Relaxed crystal structures

Mn2BeAl (F-43m), relaxed in r2SCAN:
{"group": "F-43m", "cell": {"a": 5.837}, "sites": [["Mn", "4a", 0, 0, 0], ["Mn", "4c", 0.25, 0.25, 0.25], ["Be", "4b", 0.5, 0.5, 0.5], ["Al", "4d", 0.75, 0.75, 0.75]]}

Mn2BeAl (F-43m), relaxed in OFR2:
{"group": "F-43m", "cell": {"a": 5.506}, "sites": [["Mn", "4a", 0, 0, 0], ["Mn", "4c", 0.25, 0.25, 0.25], ["Be", "4b", 0.5, 0.5, 0.5], ["Al", "4d", 0.75, 0.75, 0.75]]}
